Relaxed crystal structures

NdBr2F (P63/mmc), relaxed in r2SCAN+rVV10:
{"group": "P6_3/mmc", "cell": {"a": 4.11, "c": 13.974}, "sites": [["Nd", "2b", 0, 0, 0.25], ["Br", "4f", "1/3", "2/3", 0.6103], ["F", "2c", "1/3", "2/3", 0.25]]}

SnBrF (Cmce), relaxed in r2SCAN+rVV10:
{"group": "Cmce", "cell": {"a": 6.004, "b": 5.952, "c": 15.495}, "sites": [["Sn", "8f", 0, 0.1721, 0.0964], ["Br", "8f", 0, 0.2502, 0.8291], ["F", "8d", 0.2151, 0, 0]]}

TaBr4F (I4/m), relaxed in r2SCAN+rVV10:
{"group": "I4/m", "cell": {"a": 9.14, "c": 4.035}, "sites": [["Ta", "2a", 0, 0, 0], ["F", "2b", 0, 0, 0.5], ["Br", "8h", 0.2607, 0.0692, 0]]}

NbBr4F (I4/m), relaxed in r2SCAN+rVV10:
{"group": "I4/m", "cell": {"a": 9.089, "c": 4.051}, "sites": [["Nb", "2a", 0, 0, 0], ["F", "2b", 0, 0, 0.5], ["Br", "8h", 0.2628, 0.0709, 0]]}

NbBr4F (I-4), relaxed in vdW-DF-cx:
{"group": "I-4", "cell": {"a": 12.972, "c": 8.582}, "sites": [["Nb", "8g", 0.2209, 0.0434, 0.0329], ["F", "8g", 0.0819, 0.1212, 0.9929], ["Br", "8g", 0.3041, 0.2095, 0.0547], ["Br", "8g", 0.3689, 0.933, 0.0762], ["Br", "8g", 0.1607, 0.036, 0.3069], ["Br", "8g", 0.2351, 0.0334, 0.7461]]}

NbBr3F2 (I-4), relaxed in r2SCAN+rVV10:
{"group": "I-4", "cell": {"a": 12.565, "c": 8.379}, "sites": [["Nb", "8g", 0.224, 0.0489, 0.0451], ["F", "8g", 0.0789, 0.1277, 1.0027], ["F", "8g", 0.289, 0.1779, 0.0821], ["Br", "8g", 0.3729, 0.9309, 0.083], ["Br", "8g", 0.1538, 0.0381, 0.3203], ["Br", "8g", 0.2456, 0.0661, 0.7535]]}

Nb2Br7F3 (C2), relaxed in r2SCAN+rVV10:
{"group": "I2", "cell": {"a": 12.38, "b": 8.432, "c": 13.014, "beta": 94.28}, "sites": [["Nb", "4c", 0.0571, 0.04, 0.218], ["F", "4c", 0.1324, 1.0023, 0.0823], ["F", "4c", 0.1908, 0.0714, 0.2865], ["Br", "4c", 0.9464, 0.0706, 0.3625], ["Br", "4c", 0.0442, 0.3178, 0.1563], ["Br", "4c", 0.0676, 0.7487, 0.2321], ["Nb", "4c", 0.7693, 0.9707, 0.0397], ["F", "4c", 0.9213, 0.007, 0.12], ["Br", "4c", 0.6888, 0.9514, 0.2029], ["Br", "4c", 0.6121, 0.9283, 0.9228], ["Br", "4c", 0.8323, 0.6926, 0.0344], ["Br", "4c", 0.7566, 0.2631, 0.0327]]}

Nb2Br7F3 (C2), relaxed in vdW-DF-cx:
{"group": "I2", "cell": {"a": 12.453, "b": 8.6, "c": 13.1, "beta": 94.23}, "sites": [["Nb", "4c", 0.0557, 0.04, 0.2178], ["F", "4c", 0.1331, 0.003, 0.0836], ["F", "4c", 0.1892, 0.0672, 0.2872], ["Br", "4c", 0.9456, 0.0742, 0.3612], ["Br", "4c", 0.0451, 0.3134, 0.1579], ["Br", "4c", 0.0619, 0.7539, 0.2321], ["Nb", "4c", 0.7697, 0.9729, 0.0386], ["F", "4c", 0.9211, 0.0092, 0.1193], ["Br", "4c", 0.6895, 0.9514, 0.2009], ["Br", "4c", 0.6118, 0.9326, 0.924], ["Br", "4c", 0.8315, 0.7001, 0.0331], ["Br", "4c", 0.7574, 0.2598, 0.0328]]}

Nb2Br7F3 (P-1), relaxed in r2SCAN+rVV10:
{"group": "P-1", "cell": {"a": 8.358, "b": 11, "c": 10.002, "alpha": 57.94, "beta": 88.72, "gamma": 110.37}, "sites": [["Nb", "2i", 0.1775, 0.3093, -0.0477], ["Nb", "2i", -0.0104, 0.8399, 0.3455], ["F", "2i", 0.0706, 0.0637, 0.129], ["F", "2i", 0.9143, 0.7768, 0.189], ["F", "2i", 0.0768, 0.9253, 0.4587], ["Br", "2i", 0.869, 0.5622, 0.5689], ["Br", "2i", 0.2634, 0.3467, 0.1604], ["Br", "2i", 0.2865, 0.5823, 0.7195], ["Br", "2i", 0.4403, 0.2754, -0.1097], ["Br", "2i", 0.8717, 0.2773, 0.0119], ["Br", "2i", 0.2849, 0.865, 0.2557], ["Br", "2i", 0.709, 0.863, 0.373]]}

Nb2Br7F3 (C2), relaxed in r2SCAN+rVV10:
{"group": "I2", "cell": {"a": 12.642, "b": 8.28, "c": 13.125, "beta": 90.27}, "sites": [["Nb", "4c", 0.0458, 0.036, 0.2132], ["F", "4c", 0.1235, 0.9809, 0.0811], ["Br", "4c", 0.2168, 0.0532, 0.2951], ["F", "4c", 0.9607, 0.0909, 0.3217], ["Br", "4c", 0.0381, 0.3165, 0.1475], ["Br", "4c", 0.0213, 0.7448, 0.2477], ["Nb", "4c", 0.7734, 0.9479, 0.0442], ["F", "4c", 0.9168, 0.0029, 0.1166], ["Br", "4c", 0.695, 0.9177, 0.2096], ["Br", "4c", 0.6229, 0.8969, 0.9348], ["Br", "4c", 0.8446, 0.6704, 0.0329], ["Br", "4c", 0.751, 0.2435, 0.033]]}
